Relaxed point defects in Ga4AsSb3 (C2)

Each is one defect in a periodic cell, named by the atoms that it adds and removes. Nearby atoms may have rearranged, and its site needn't be the most stable one. Unless it was free, the lattice is the bulk crystal's, which may come from another functional.

One interstitial As atom (As7Ga24Sb18, charge -3), loosely relaxed in r2SCAN+rVV10:
49
Lattice="6.6941 8.9826 0.0014 6.6941 -8.9826 0.0014 5.3542 0 -10.7105" pbc="T T T"
Ga 11.955 -3.024 -10.579
Ga 11.99 8.799 -10.634
Sb 10.051 4.424 -10.201
Sb 9.937 -1.43 -10.058
Sb 16.671 1.488 -10.042
Ga 7.887 -2.979 -9.354
Ga 14.312 0.456 -9.339
Ga 7.955 3.125 -9.205
As 12.375 1.989 -8.969
As 12.651 -4.488 -8.717
As 5.968 -1.62 -8.7
Ga 10.804 0.276 -8.203
Ga 10.766 -5.933 -8.106
Ga 11.134 5.482 -8.043
Sb 15.706 -2.074 -7.886
Sb 8.726 -4.474 -7.323
Sb 8.649 1.502 -7.287
Ga 13.494 -3.072 -6.865
As 14.067 0.388 -6.945
Ga 6.621 -0.134 -6.804
Ga 13.775 2.681 -6.326
Sb 11.642 -1.276 -6.109
Sb 4.617 1.43 -6.116
Sb 11.62 4.161 -5.863
Ga 9.426 8.595 -5.895
Ga 9.577 -2.875 -5.388
Ga 9.347 2.955 -5.236
Sb 7.353 -1.585 -4.724
Sb 7.229 4.448 -4.691
Sb 7.779 -7.466 -4.042
Ga 5.168 2.898 -3.993
Ga 5.344 -3.117 -3.883
Ga 12.269 0.08 -3.843
Sb 3.238 -1.534 -3.532
Sb 9.974 -4.374 -3.216
Sb 10.045 1.449 -3.232
Ga 7.881 -0.014 -2.701
Ga 7.852 6.055 -2.683
As 5.884 1.355 -2.253
Ga 7.859 -5.711 -2.231
As 12.682 -1.469 -1.929
As 5.917 -4.343 -1.814
Ga 3.937 0.038 -1.497
Ga 10.706 -2.753 -1.258
Ga 10.745 3.107 -1.314
Sb 8.557 4.472 -0.716
Sb 8.547 -1.359 -0.544
Sb 1.965 1.504 -0.431
Ga 6.477 2.77 -0.428

One interstitial As atom (As7Ga24Sb18, charge -2, atomic moments summing to 0.5 μB), loosely relaxed in r2SCAN+rVV10:
49
Lattice="6.6941 8.9826 0.0014 6.6941 -8.9826 0.0014 5.3542 0 -10.7105" pbc="T T T"
Ga 11.989 8.809 -10.651
Ga 11.967 -3.049 -10.576
Sb 9.965 -1.431 -10.055
Sb 16.682 1.495 -10.055
Sb 10.029 4.508 -10.097
Ga 14.355 0.421 -9.398
Ga 7.915 -2.956 -9.347
Ga 7.938 3.104 -9.264
As 12.412 1.896 -8.929
As 12.641 -4.526 -8.721
As 6.007 -1.571 -8.702
Ga 10.798 0.224 -8.155
Ga 10.751 -5.944 -8.094
Sb 15.605 -2.082 -7.903
Ga 11.16 5.626 -7.948
Sb 8.713 -4.477 -7.335
Sb 8.667 1.524 -7.318
As 14.176 0.24 -6.987
Ga 13.438 -3.132 -6.846
Ga 6.66 -0.106 -6.801
Ga 13.655 2.648 -6.622
Sb 11.582 -1.349 -6.088
Sb 4.659 1.444 -6.094
Sb 11.621 4.208 -5.832
Ga 9.486 8.623 -5.795
Ga 9.521 -2.906 -5.356
Ga 9.353 2.984 -5.262
Sb 7.348 -1.542 -4.698
Sb 7.242 4.448 -4.667
Sb 14.337 1.543 -4.217
Ga 5.215 2.886 -3.954
Ga 12.211 0.039 -3.853
Ga 5.369 -3.093 -3.849
Sb 3.256 -1.536 -3.474
Sb 10.035 1.465 -3.255
Sb 9.985 -4.414 -3.218
Ga 7.881 0.028 -2.667
Ga 7.855 6.054 -2.66
Ga 7.827 -5.74 -2.341
As 5.914 1.411 -2.145
As 12.682 -1.475 -1.933
As 5.924 -4.354 -1.81
Ga 3.975 0.058 -1.465
Ga 10.72 -2.783 -1.277
Ga 10.746 3.104 -1.332
Sb 8.578 4.488 -0.69
Sb 8.56 -1.397 -0.569
Sb 1.95 1.503 -0.516
Ga 6.469 2.886 -0.32

One interstitial Sb atom (As6Ga24Sb19, charge +1), loosely relaxed in r2SCAN+rVV10:
49
Lattice="6.6941 8.9826 0.0014 6.6941 -8.9826 0.0014 5.3542 0 -10.7105" pbc="T T T"
Ga 12.049 8.79 -10.688
Sb 9.814 -1.487 -10.201
Sb 16.71 1.373 -10.058
Sb 10.162 4.479 -10.093
Ga 8.198 2.894 -9.47
Ga 7.828 -2.982 -9.351
Ga 14.559 -0.02 -9.361
As 12.763 1.543 -8.772
Sb 12.797 -4.715 -8.721
As 5.964 -1.544 -8.73
As 11.626 -2.222 -8.452
Ga 10.886 0.173 -8.067
Ga 10.784 6.016 -8.056
Ga 10.709 -6.121 -8.036
Sb 8.755 -4.481 -7.409
Sb 15.399 -1.523 -7.375
Sb 8.694 1.415 -7.388
Ga 6.658 -0.174 -6.817
Ga 13.426 2.933 -6.847
Ga 13.505 -3.132 -6.593
Sb 11.426 4.438 -6.067
Sb 4.741 1.414 -5.981
Sb 11.407 -1.545 -5.826
Ga 9.432 2.919 -5.369
Ga 9.37 -3.094 -5.282
Ga 9.405 8.913 -5.331
Sb 7.332 -1.567 -4.686
Sb 14.096 1.503 -4.726
Sb 7.435 4.405 -4.561
Ga 5.383 -3.159 -3.94
Ga 5.424 2.87 -3.898
Ga 12.176 -0.006 -3.798
Sb 10.089 -4.563 -3.263
Sb 3.381 -1.582 -3.315
Sb 10.067 1.472 -3.299
Ga 7.961 -5.966 -2.658
Ga 7.958 0.031 -2.702
Ga 7.967 6.038 -2.584
As 6.022 -4.586 -2.048
As 12.77 -1.527 -1.957
As 6.104 1.483 -2
Ga 4.14 0.156 -1.524
Ga 10.837 -2.923 -1.373
Ga 10.817 3.02 -1.326
Sb 8.691 -1.524 -0.734
Sb 1.98 1.41 -0.716
Sb 8.708 4.442 -0.663
Ga 6.731 -3.175 -0.2
Ga 6.748 2.834 -0.043

One interstitial Sb atom (As6Ga24Sb19, charge +3), relaxed in r2SCAN+rVV10:
49
Lattice="6.6941 8.9826 0.0014 6.6941 -8.9826 0.0014 5.3542 0 -10.7105" pbc="T T T"
Sb 10.084 -1.505 -10.053
Sb 10.099 4.477 -10.13
Sb 16.818 1.512 -10.035
Ga 7.842 2.943 -9.558
Ga 14.658 0.102 -9.479
Ga 7.992 -2.936 -9.378
As 12.679 -4.52 -8.772
As 6.165 -1.407 -8.822
As 12.741 1.46 -8.794
Ga 10.871 0.059 -8.114
Ga 10.986 6.228 -8.133
Ga 10.808 -5.946 -8.024
Sb 8.702 -4.507 -7.413
Sb 15.388 -1.397 -7.421
Sb 8.718 1.431 -7.41
Sb 8.855 4.493 -7.33
Ga 13.413 2.829 -6.9
Ga 13.186 -2.979 -6.805
Ga 6.636 -0.1 -6.789
Sb 11.291 -1.423 -5.986
Sb 4.706 1.47 -6.021
Sb 11.531 4.476 -5.993
Ga 9.349 -3.054 -5.345
Ga 2.672 0.003 -5.298
Ga 9.448 2.803 -5.128
Sb 7.345 -1.515 -4.7
Sb 13.996 1.51 -4.705
Sb 7.322 4.471 -4.62
Ga 12.136 -0.127 -3.865
Ga 5.366 2.836 -3.895
Ga 5.401 -3.057 -3.846
Sb 10.083 -4.519 -3.316
Sb 3.363 -1.52 -3.307
Sb 10.102 1.36 -3.119
Ga 7.926 -5.886 -2.707
Ga 7.884 0.023 -2.641
Ga 7.966 6.062 -2.599
As 6.051 -4.493 -1.97
As 12.749 -1.532 -1.963
As 6.053 1.49 -1.968
Ga 10.784 -2.874 -1.412
Ga 4.175 0.045 -1.379
Ga 10.847 3.105 -1.306
Sb 1.975 1.4 -0.838
Sb 8.656 -1.538 -0.684
Sb 8.694 4.474 -0.658
Ga 6.685 8.847 -0.053
Ga 6.686 -3.145 -0.007
Ga 6.748 2.822 -0.018

One interstitial Sb atom (As6Ga24Sb19, charge -1), relaxed in r2SCAN+rVV10:
49
Lattice="6.6941 8.9826 0.0014 6.6941 -8.9826 0.0014 5.3542 0 -10.7105" pbc="T T T"
Sb 9.863 -1.286 -10.158
Sb 16.67 1.345 -10.131
Sb 10.218 4.368 -10.09
Ga 14.559 -0.045 -9.343
Ga 8.228 2.744 -9.331
Ga 7.964 -2.916 -9.246
Sb 13.884 -3.979 -8.825
As 11.35 -3.918 -8.753
As 6.006 -1.511 -8.759
As 12.708 1.453 -8.756
Ga 10.55 -6.074 -8.151
Ga 10.914 -0.078 -8.07
Ga 10.781 6.075 -8.14
Sb 8.518 -4.613 -7.3
Sb 15.558 -1.304 -7.26
Sb 8.794 1.273 -7.294
Ga 6.632 -0.148 -6.802
Ga 13.184 2.84 -6.776
Ga 13.797 -3.067 -6.433
Sb 11.56 -1.69 -6.07
Sb 4.863 1.658 -6.053
Sb 11.275 4.485 -6.115
Ga 9.409 -3.066 -5.383
Ga 9.509 -8.742 -5.299
Ga 9.375 2.89 -5.319
Sb 7.341 -1.559 -4.701
Sb 13.977 1.485 -4.66
Sb 7.505 4.447 -4.386
Ga 5.305 -3.082 -4.053
Ga 12.097 -0.237 -3.917
Ga 5.44 2.967 -3.845
Sb 10.048 -4.501 -3.297
Sb 3.385 -1.419 -3.339
Sb 10.078 1.365 -3.323
Ga 7.86 -5.842 -2.694
Ga 7.946 -0.019 -2.625
Ga 8.048 6.115 -2.47
As 5.888 -4.509 -2.178
As 6.087 1.502 -1.991
As 12.723 -1.572 -1.926
Ga 4.036 0.273 -1.455
Ga 10.801 2.993 -1.407
Ga 10.77 -2.977 -1.291
Sb 1.879 1.564 -0.729
Sb 8.536 -1.651 -0.621
Sb 8.82 4.497 -0.575
Ga 6.243 -3.067 -0.29
Ga 6.854 2.831 -0.048
Ga 6.699 8.81 -0.022

One interstitial Sb atom (As6Ga24Sb19, charge -3), relaxed in r2SCAN+rVV10:
49
Lattice="6.6941 8.9826 0.0014 6.6941 -8.9826 0.0014 5.3542 0 -10.7105" pbc="T T T"
Ga 12.045 -3.203 -10.643
Sb 10.014 -1.595 -10.106
Sb 16.751 1.393 -10.073
Sb 10.272 4.712 -9.886
Ga 8.169 3.236 -9.51
Ga 7.85 -3.005 -9.403
Ga 14.635 0.101 -9.24
As 6.018 -1.488 -9.055
As 12.79 -4.604 -8.764
As 12.689 1.505 -8.771
Ga 11.722 -6.758 -8.178
Ga 10.873 -0.026 -8.173
Ga 6.627 0.468 -7.755
Sb 8.733 -4.693 -7.634
Sb 8.924 1.58 -7.573
Sb 15.339 -1.522 -7.33
Ga 11.241 6.918 -7.149
Ga 13.269 2.994 -6.876
Ga 13.341 -3.207 -6.828
Sb 11.356 -1.605 -6.126
Sb 10.386 -6.759 -5.904
Sb 11.372 4.549 -5.939
Ga 9.41 -3.302 -5.525
Sb 5.616 -0.21 -5.466
Ga 9.337 2.939 -5.392
Ga 15.763 0.003 -5.257
Sb 13.734 1.548 -4.678
Sb 7.213 4.322 -4.71
Sb 7.525 -1.896 -4.358
Ga 11.897 -0.168 -3.998
Ga 5.214 2.819 -3.833
Ga 5.411 -3.287 -3.675
Sb 3.333 -1.569 -3.331
Sb 9.924 1.404 -3.325
Sb 10.001 -4.441 -3.198
Ga 7.899 -5.963 -2.653
Ga 7.908 5.95 -2.738
Ga 7.909 -0.069 -2.514
As 12.693 -1.569 -2.168
As 6.007 1.41 -1.984
As 5.991 -4.671 -1.781
Ga 4.066 0.021 -1.377
Ga 10.708 2.942 -1.328
Ga 10.815 -2.883 -1.246
Sb 1.984 1.486 -0.678
Sb 8.623 4.402 -0.74
Sb 8.679 -1.506 -0.492
Ga 13.296 -0.189 -0.265
Ga 6.579 2.855 -0.041

One interstitial Sb atom (As6Ga24Sb19, charge +2, atomic moments summing to 0.5 μB), relaxed in r2SCAN+rVV10:
49
Lattice="6.6941 8.9826 0.0014 6.6941 -8.9826 0.0014 5.3542 0 -10.7105" pbc="T T T"
Sb 10.087 -1.478 -10.074
Sb 16.779 1.476 -10.05
Sb 10.113 4.48 -10.099
Ga 14.643 0.053 -9.456
Ga 7.787 2.987 -9.528
Ga 7.993 -2.901 -9.376
As 12.56 -4.522 -8.814
As 6.158 -1.39 -8.812
As 12.755 1.46 -8.771
Ga 10.728 -5.954 -8.06
Ga 10.869 0.064 -8.111
Ga 11.043 6.158 -8.071
Sb 8.68 -4.485 -7.406
Sb 15.426 -1.432 -7.408
Sb 8.738 1.454 -7.404
Sb 8.755 4.513 -7.375
Ga 13.433 2.832 -6.865
Ga 13.164 -3.025 -6.846
Ga 6.656 -0.069 -6.798
Sb 11.313 -1.427 -5.989
Sb 4.702 1.488 -6.041
Sb 11.569 4.461 -5.982
Ga 9.348 -3.031 -5.342
Ga 2.7 -0.021 -5.289
Ga 9.534 2.854 -5.162
Sb 7.346 -1.482 -4.69
Sb 14.02 1.477 -4.697
Sb 7.358 4.472 -4.621
Ga 5.433 -3.074 -3.874
Ga 5.389 2.853 -3.913
Ga 12.132 -0.133 -3.85
Sb 10.088 -4.513 -3.324
Sb 3.396 -1.533 -3.294
Sb 10.089 1.358 -3.14
Ga 7.932 -5.89 -2.718
Ga 7.893 0.024 -2.615
Ga 7.98 6.062 -2.594
As 6.04 -4.509 -1.996
As 12.756 -1.539 -1.951
As 6.06 1.507 -1.967
Ga 10.792 -2.892 -1.394
Ga 4.162 0.082 -1.383
Ga 10.838 3.083 -1.32
Sb 1.968 1.43 -0.821
Sb 8.639 -1.574 -0.675
Sb 8.704 4.478 -0.644
Ga 6.633 -3.158 -0.048
Ga 6.754 2.824 0
Ga 6.69 8.853 -0.047

One interstitial Sb atom (As6Ga24Sb19, charge -2, atomic moments summing to 0.5 μB), loosely relaxed in r2SCAN+rVV10:
49
Lattice="6.6941 8.9826 0.0014 6.6941 -8.9826 0.0014 5.3542 0 -10.7105" pbc="T T T"
Ga 12.049 -3.192 -10.651
Sb 10.032 -1.589 -10.084
Sb 16.762 1.347 -10.087
Sb 10.271 4.735 -9.879
Ga 8.181 3.25 -9.513
Ga 7.932 -3.088 -9.412
Ga 14.629 0.099 -9.233
As 6.089 -1.556 -9.079
As 12.804 -4.592 -8.775
As 12.699 1.519 -8.775
Ga 11.807 -6.792 -8.281
Ga 10.893 -0.007 -8.164
Ga 6.697 0.419 -7.814
Sb 8.948 1.6 -7.581
Sb 8.771 -4.738 -7.513
Sb 15.327 -1.512 -7.316
Ga 11.212 6.844 -7.253
Ga 13.259 2.98 -6.857
Ga 13.335 -3.212 -6.82
Sb 11.358 -1.598 -6.128
Sb 10.539 -6.857 -5.957
Sb 11.368 4.548 -5.938
Sb 5.608 -0.285 -5.589
Ga 9.346 -3.187 -5.495
Ga 9.333 2.941 -5.392
Ga 15.723 0.024 -5.246
Sb 13.705 1.55 -4.659
Sb 7.227 4.34 -4.696
Sb 7.464 -1.837 -4.268
Ga 11.89 -0.19 -3.988
Ga 5.179 2.924 -3.808
Ga 5.355 -3.281 -3.668
Sb 3.301 -1.548 -3.326
Sb 9.934 1.41 -3.335
Sb 9.941 -4.392 -3.191
Ga 7.909 5.95 -2.712
Ga 7.878 -5.957 -2.646
Ga 7.886 0.029 -2.475
As 12.682 -1.59 -2.162
As 5.936 1.443 -1.981
As 5.976 -4.66 -1.779
Ga 4.033 0.014 -1.359
Ga 10.732 2.913 -1.33
Ga 10.797 -2.869 -1.23
Sb 1.971 1.498 -0.672
Sb 8.64 4.362 -0.74
Sb 8.662 -1.48 -0.501
Ga 13.324 -0.228 -0.267
Ga 6.562 2.868 -0.039

Sb in place of one Ga atom (As16Ga63Sb49, charge +2), relaxed in r2SCAN+rVV10:
128
Lattice="-8.0339 -5.9884 -10.7133 -12.0483 2.9942 10.709 -6.6941 14.971 -0.0014" pbc="T T T"
Ga -12.139 6.063 -9.373
As -14.06 7.484 -8.774
Ga -9.292 -2.878 -8.135
Ga -15.893 6.014 -8.085
Sb -11.39 -1.473 -7.415
Sb -11.392 4.487 -7.408
Ga -13.404 2.889 -6.831
Ga -13.358 8.835 -6.845
Sb -15.21 10.581 -6.071
Sb -8.667 1.5 -6.031
Sb -15.364 4.461 -6.029
Ga -10.71 0.01 -5.362
Ga -10.697 5.963 -5.359
Sb -17.404 8.964 -5.354
Sb -6.044 -1.488 -4.695
Sb -12.756 1.495 -4.684
Sb -12.731 7.485 -4.674
Sb -19.609 10.581 -4.661
Ga -14.693 -0.093 -3.895
Ga -7.999 2.903 -3.896
Ga -14.628 5.844 -3.915
Ga -21.448 8.828 -3.879
Ga -7.997 8.883 -3.892
Ga -14.675 11.931 -3.828
Sb -10.032 -1.479 -3.311
Sb -16.72 1.487 -3.302
Sb -10.024 4.485 -3.304
Sb -10.021 10.477 -3.31
Sb -16.689 7.366 -3.144
Ga -5.462 0.096 -2.657
Ga -12.144 3.067 -2.655
Ga -5.467 6.064 -2.66
Ga -12.137 -2.877 -2.597
Ga -18.925 6.012 -2.639
Ga -12.135 9.061 -2.641
As -14.055 -1.486 -1.959
As -7.355 1.502 -1.97
As -14.037 4.478 -1.953
As -7.35 7.483 -1.967
As -14.026 10.481 -1.952
As -20.754 7.482 -1.944
Ga -15.964 -2.908 -1.352
Ga -15.961 3.073 -1.353
Ga -22.677 6.062 -1.353
Ga -9.267 6.078 -1.356
Ga -9.262 12.067 -1.361
Ga -9.272 0.103 -1.343
Ga -15.953 9.125 -1.292
Sb -18.095 -1.492 -0.682
Sb -11.411 1.5 -0.671
Sb -18.095 4.481 -0.662
Sb -4.715 4.493 -0.681
Sb -11.405 7.479 -0.67
Sb -18.118 10.482 -0.654
Sb -11.406 13.469 -0.689
Ga -13.388 -0.122 0.004
Ga -20.094 2.862 -0.013
Ga -6.707 2.885 -0.023
Ga -13.38 5.854 0.001
Ga -6.686 8.844 -0.01
Ga -20.096 8.852 0.016
Ga -13.39 11.861 0.014
Ga -6.68 14.84 -0.024
Sb -1.971 1.496 0.64
Sb -15.369 1.498 0.673
Sb -22.061 4.493 0.669
Sb -8.685 4.495 0.669
Sb -15.371 7.469 0.677
Sb -22.069 10.485 0.669
Sb -8.679 10.467 0.653
Sb -15.377 13.476 0.667
Ga -17.502 0.088 1.336
Ga -4.136 0.149 1.286
Ga -10.815 3.084 1.346
Ga -4.122 6.088 1.324
Ga -10.811 9.062 1.348
Ga -17.515 6.075 1.354
Ga -17.509 12.076 1.362
As -6.063 1.506 1.941
As -19.413 1.506 1.953
As -12.732 4.489 1.961
As -19.43 7.483 1.963
As -6.038 7.486 1.959
As -12.737 10.466 1.956
As -19.432 13.479 1.961
Ga -7.944 0.082 2.64
Ga -14.62 3.072 2.647
Ga -21.317 6.065 2.644
Ga -7.927 6.069 2.637
Ga -21.306 12.047 2.648
Ga -14.631 9.054 2.655
Sb -10.092 13.368 3.143
Sb -10.062 1.493 3.303
Sb -16.744 4.487 3.303
Sb -10.058 7.473 3.301
Sb -16.758 10.466 3.299
Sb -23.428 13.482 3.297
Ga -5.403 2.952 3.812
Ga -18.777 2.914 3.881
Ga -12.086 5.888 3.886
Ga -18.785 8.884 3.888
Ga -12.143 11.836 3.915
Ga -18.782 14.877 3.886
Sb -14.021 1.499 4.68
Sb -7.345 4.494 4.686
Sb -14.028 7.471 4.678
Sb -20.719 10.476 4.684
Sb -14.05 13.466 4.668
Ga -9.383 2.98 5.347
Ga -16.075 5.979 5.35
Ga -9.37 8.944 5.352
Ga -16.088 11.95 5.352
Ga -22.748 14.962 5.355
Sb -11.416 4.488 6.022
Sb -18.11 7.483 6.021
Sb -11.413 10.445 6.023
Sb -18.113 13.471 6.018
Ga -13.354 2.899 6.815
Ga -13.375 8.872 6.816
Sb -15.379 4.488 7.394
Sb -15.387 10.472 7.399
Sb -15.392 16.471 7.403
Ga -10.818 6.062 8.049
Ga -17.516 15.038 8.051
As -12.701 7.484 8.74
As -19.394 16.468 8.737
Ga -14.63 6.089 9.336
Sb -16.765 13.474 10.032

Ga in place of one Sb atom (As16Ga65Sb47, charge -2), relaxed in r2SCAN+rVV10:
128
Lattice="-8.0339 -5.9884 -10.7133 -12.0483 2.9942 10.709 -6.6941 14.971 -0.0014" pbc="T T T"
Ga -12.165 6.085 -9.365
As -14.06 7.499 -8.735
Ga -15.965 6.092 -8.073
Ga -9.195 -3.034 -7.875
Sb -11.357 -1.525 -7.427
Sb -11.394 4.491 -7.407
Ga -13.429 2.908 -6.819
Ga -13.611 9.009 -6.79
Sb -8.67 1.47 -6.028
Sb -15.362 4.507 -6.029
Ga -15.358 10.479 -6.028
Ga -4.05 -3.004 -5.373
Ga -10.718 -0.049 -5.355
Ga -17.4 2.995 -5.359
Ga -17.239 9.111 -5.435
Ga -10.734 5.988 -5.346
Sb -6.103 -1.531 -4.666
Sb -12.746 1.49 -4.691
Sb -12.764 7.515 -4.73
Sb -19.411 10.45 -4.692
Ga -14.741 11.721 -4.053
Ga -14.692 -0.094 -3.892
Ga -8.002 2.881 -3.893
Ga -14.688 5.931 -3.89
Ga -21.375 8.907 -3.898
Ga -8.012 8.89 -3.895
Sb -16.731 7.522 -3.364
Sb -9.979 -1.538 -3.32
Sb -16.72 1.497 -3.308
Sb -10.025 4.481 -3.311
Sb -10.041 10.476 -3.315
Ga -12.143 -2.906 -2.682
Ga -5.462 0.059 -2.672
Ga -12.16 3.072 -2.658
Ga -18.816 6.089 -2.658
Ga -12.179 9.054 -2.665
Ga -5.463 6.06 -2.648
As -14.042 -1.499 -1.964
As -7.344 1.488 -1.959
As -14.045 4.5 -1.972
As -20.734 7.487 -1.972
As -7.353 7.487 -1.964
As -14.045 10.504 -1.981
Ga -9.278 0.074 -1.374
Ga -15.96 3.087 -1.35
Ga -22.652 6.073 -1.354
Ga -9.273 6.072 -1.353
Ga -15.947 9.07 -1.385
Ga -9.284 12.066 -1.361
Ga -15.973 -2.897 -1.349
Sb -18.111 -1.497 -0.655
Sb -11.404 1.5 -0.677
Sb -18.104 4.493 -0.682
Sb -4.707 4.495 -0.664
Sb -11.408 7.487 -0.683
Sb -18.093 10.482 -0.694
Sb -11.411 13.48 -0.669
Ga -13.39 -0.122 -0.005
Ga -20.065 2.854 0.017
Ga -6.685 2.856 0.004
Ga -13.388 5.861 -0.006
Ga -20.078 8.863 -0.011
Ga -6.704 8.866 -0.002
Ga -13.383 11.831 -0.013
Ga -6.721 14.841 0.023
Sb -15.38 1.494 0.672
Sb -1.969 1.53 0.724
Sb -22.064 4.484 0.672
Sb -8.67 4.489 0.672
Sb -15.377 7.487 0.655
Sb -22.065 10.483 0.671
Sb -8.684 10.491 0.672
Sb -15.36 13.475 0.665
Ga -10.813 3.083 1.345
Ga -17.504 6.071 1.343
Ga -10.814 9.069 1.34
Ga -17.499 12.064 1.33
Ga -17.515 0.088 1.381
Ga -4.091 0.081 1.355
Ga -4.123 6.072 1.376
As -19.458 1.471 1.968
As -6.023 1.496 1.972
As -12.733 4.494 1.962
As -19.429 7.484 1.955
As -6.046 7.497 1.959
As -12.735 10.475 1.964
As -19.419 13.473 1.953
Ga -7.919 0.078 2.646
Ga -14.624 3.069 2.646
Ga -14.625 9.053 2.637
Ga -21.329 12.078 2.648
Ga -21.317 6.058 2.655
Ga -7.927 6.065 2.654
Sb -10.052 1.494 3.306
Sb -16.756 4.48 3.305
Sb -10.054 7.485 3.307
Sb -16.752 10.476 3.299
Sb -23.476 13.432 3.317
Sb -10.047 13.491 3.341
Ga -18.771 2.863 3.886
Ga -5.36 2.902 3.905
Ga -12.084 5.896 3.89
Ga -18.785 8.89 3.886
Ga -12.061 11.888 3.875
Ga -18.784 14.881 3.882
Sb -14.037 1.489 4.684
Sb -7.321 4.483 4.684
Sb -14.03 7.483 4.683
Sb -20.73 10.477 4.675
Sb -14.017 13.469 4.685
Ga -16.066 11.97 5.35
Ga -9.369 2.987 5.357
Ga -16.068 5.967 5.354
Sb -11.412 4.491 6.031
Sb -18.112 7.479 6.024
Sb -11.411 10.489 6.03
Sb -18.113 13.473 6.022
Ga -13.357 2.897 6.817
Ga -13.342 8.884 6.823
Sb -15.381 4.488 7.412
Sb -15.381 10.472 7.4
Sb -15.387 16.464 7.409
Ga -10.81 6.064 8.073
Ga -17.519 15.053 8.059
As -12.704 7.485 8.758
As -19.407 16.474 8.751
Ga -14.616 6.059 9.383
Sb -16.757 13.473 10.033

Ga in place of one As atom (As15Ga65Sb48, charge -2), relaxed in r2SCAN+rVV10:
128
Lattice="-8.0339 -5.9884 -10.7133 -12.0483 2.9942 10.709 -6.6941 14.971 -0.0014" pbc="T T T"
Ga -12.158 6.086 -9.36
As -14.074 7.503 -8.754
Ga -9.205 -2.866 -8.097
Ga -15.956 6.074 -8.065
Sb -11.399 -1.534 -7.41
Sb -11.385 4.481 -7.415
Ga -13.418 2.902 -6.82
Ga -13.421 8.925 -6.829
Sb -15.396 10.484 -6.058
Sb -8.641 1.493 -6.004
Sb -15.364 4.488 -6.028
Ga -10.698 -0.016 -5.385
Ga -10.717 5.972 -5.36
Ga -10.744 11.959 -5.375
Ga -17.382 8.964 -5.348
Sb -6.062 -1.47 -4.69
Sb -12.747 1.484 -4.689
Sb -12.756 7.488 -4.703
Sb -19.443 10.47 -4.698
Ga -14.701 -0.091 -3.889
Ga -8.018 2.903 -3.883
Ga -14.687 5.892 -3.889
Ga -21.38 8.876 -3.9
Ga -8.002 8.88 -3.89
Ga -14.676 11.873 -3.928
Sb -10.016 -1.507 -3.322
Sb -16.731 1.491 -3.294
Sb -10.036 4.499 -3.293
Sb -16.724 7.472 -3.311
Sb -10.03 10.476 -3.319
Ga -12.15 -2.916 -2.665
Ga -12.161 3.067 -2.655
Ga -12.157 9.057 -2.663
Ga -5.45 0.053 -2.647
Ga -18.829 6.06 -2.633
Ga -5.454 6.057 -2.645
As -14.043 -1.505 -1.967
As -7.332 1.497 -1.963
As -14.054 4.479 -1.962
As -20.74 7.475 -1.967
As -7.345 7.484 -1.956
As -14.051 10.475 -1.98
Ga -15.977 -2.918 -1.374
Ga -9.254 0.087 -1.37
Ga -15.963 9.06 -1.361
Ga -9.272 12.063 -1.359
Ga -15.985 3.083 -1.325
Ga -22.678 6.089 -1.337
Ga -9.277 6.087 -1.344
Sb -18.072 -1.502 -0.663
Sb -11.384 1.493 -0.682
Sb -18.144 4.469 -0.676
Sb -4.697 4.495 -0.66
Sb -11.414 7.492 -0.672
Sb -18.103 10.472 -0.683
Sb -11.41 13.459 -0.662
Ga -13.376 -0.117 -0.014
Ga -20.08 2.783 0.048
Ga -6.682 2.866 -0.001
Ga -13.392 5.854 -0.006
Ga -20.083 8.838 0.002
Ga -6.694 8.857 0.007
Ga -13.39 11.834 -0.018
Ga -6.7 14.871 -0.008
Sb -22.05 4.49 0.638
Sb -15.367 1.457 0.662
Sb -2 1.496 0.695
Sb -8.672 4.492 0.673
Sb -15.386 7.467 0.659
Sb -22.06 10.476 0.663
Sb -8.679 10.483 0.672
Sb -15.37 13.469 0.662
Ga -4.117 0.082 1.339
Ga -10.814 3.084 1.341
Ga -17.508 6.027 1.349
Ga -10.815 9.073 1.347
Ga -17.508 12.06 1.34
Ga -17.568 0.134 1.366
Ga -4.091 6.083 1.367
As -19.432 13.464 1.949
Ga -19.425 1.503 1.956
As -6.039 1.496 1.969
As -12.741 4.481 1.956
As -19.424 7.459 1.959
As -6.032 7.484 1.965
As -12.74 10.477 1.955
Ga -7.93 0.075 2.645
Ga -14.651 3.064 2.624
Ga -21.314 6.027 2.649
Ga -14.63 9.046 2.624
Ga -7.926 6.069 2.652
Ga -21.312 12.033 2.665
Sb -10.065 1.487 3.3
Sb -16.754 4.483 3.345
Sb -10.058 7.48 3.304
Sb -16.753 10.465 3.3
Sb -23.417 13.466 3.266
Sb -10.053 13.474 3.309
Ga -18.8 2.854 3.821
Ga -5.406 2.92 3.895
Ga -12.091 5.887 3.88
Ga -18.77 8.854 3.889
Ga -12.073 11.872 3.885
Ga -18.799 14.875 3.878
Sb -14.045 1.49 4.672
Sb -7.359 4.485 4.695
Sb -14.018 7.497 4.665
Sb -20.701 10.45 4.687
Sb -14.024 13.457 4.675
Ga -16.039 5.981 5.349
Ga -9.401 2.981 5.355
Ga -9.371 8.966 5.361
Ga -16.073 11.957 5.353
Sb -11.432 4.493 6.03
Sb -18.097 7.467 6.036
Sb -11.408 10.482 6.035
Sb -18.114 13.47 6.017
Ga -13.373 2.895 6.808
Ga -13.352 8.88 6.802
Sb -15.386 4.488 7.412
Sb -15.379 10.478 7.408
Sb -15.382 16.445 7.386
Ga -10.831 6.058 8.08
Ga -17.528 15.057 8.051
As -12.713 7.505 8.724
As -19.409 16.48 8.743
Ga -14.602 6.069 9.363
Sb -16.778 13.494 10.033
